Relaxed surfaces of Ga3AlSb4 (P-43m)

Miller indices refer to the conventional cell with roughly a = 6.2 Å. A slab's termination, or an adsorbate's site, needn't be the most stable one. Unless it was free, the lattice is the bulk crystal's, which may come from another functional.

A (100) slab (2 Al, 6 Ga and 8 Sb atoms), relaxed in RPBE:
16
Lattice="6.2844 0 0 0 6.2844 0 0 0 26.8489" pbc="T T F"
Ga 3.142 0 8.505
Sb 4.95 1.807 8.596
Sb 1.334 4.477 8.596
Al 0 0 10.253
Ga 3.142 3.142 10.277
Sb 1.575 1.554 11.854
Sb 4.71 4.731 11.854
Ga 3.142 0 13.443
Ga 0 3.142 13.406
Sb 4.731 1.575 14.995
Sb 1.554 4.71 14.995
Al 0 0 16.596
Ga 3.142 3.142 16.572
Sb 1.807 1.334 18.253
Ga 0 3.142 18.343
Sb 4.477 4.95 18.253

A (100) slab with C added as an adsorbate (2 Al, 1 C, 6 Ga and 8 Sb atoms, net moment 0.1 μB), relaxed in RPBE with the first 11 atoms held:
17
Lattice="6.2844 0 0 0 6.2844 0 0 0 26.8489" pbc="T T F"
Ga 3.142 0 7.255
Sb 4.95 1.807 7.346
Sb 1.334 4.477 7.346
Al 0 0 9.003
Ga 3.142 3.142 9.027
Sb 1.575 1.554 10.604
Sb 4.71 4.731 10.604
Ga 3.142 0 12.193
Ga 0 3.142 12.156
Sb 4.731 1.575 13.745
Sb 1.554 4.71 13.745
Ga 3.077 3.065 15.308
Al 6.113 6.09 15.35
Ga 0.091 3.062 16.245
C 1.718 1.945 16.258
Sb 4.393 4.746 17.041
Sb 1.678 0.26 17.46

A (100) slab with C added as an adsorbate (2 Al, 1 C, 6 Ga and 8 Sb atoms), relaxed in RPBE with the first 11 atoms held:
17
Lattice="6.2844 0 0 0 6.2844 0 0 0 26.8489" pbc="T T F"
Ga 3.142 0 7.255
Sb 4.95 1.807 7.346
Sb 1.334 4.477 7.346
Al 0 0 9.003
Ga 3.142 3.142 9.027
Sb 1.575 1.554 10.604
Sb 4.71 4.731 10.604
Ga 3.142 0 12.193
Ga 0 3.142 12.156
Sb 4.731 1.575 13.745
Sb 1.554 4.71 13.745
Ga 3.15 3.196 15.304
Al 0.025 6.272 15.334
Sb 1.776 1.407 16.944
Sb 4.6 4.818 16.967
C 3.682 0.459 17.13
Ga 5.009 1.768 18.078

A (100) slab (2 Al, 6 Ga and 8 Sb atoms), relaxed in RPBE with the first 11 atoms held:
16
Lattice="6.2844 0 0 0 6.2844 0 0 0 26.8489" pbc="T T F"
Ga 3.142 0 7.255
Sb 4.95 1.807 7.346
Sb 1.334 4.477 7.346
Al 0 0 9.003
Ga 3.142 3.142 9.027
Sb 1.575 1.554 10.604
Sb 4.71 4.731 10.604
Ga 3.142 0 12.193
Ga 0 3.142 12.156
Sb 4.731 1.575 13.745
Sb 1.554 4.71 13.745
Ga 3.086 3.12 15.311
Al 6.279 6.27 15.373
Sb 2.078 1.049 17.021
Sb 4.257 5.17 16.977
Ga 4.957 2.094 17.269
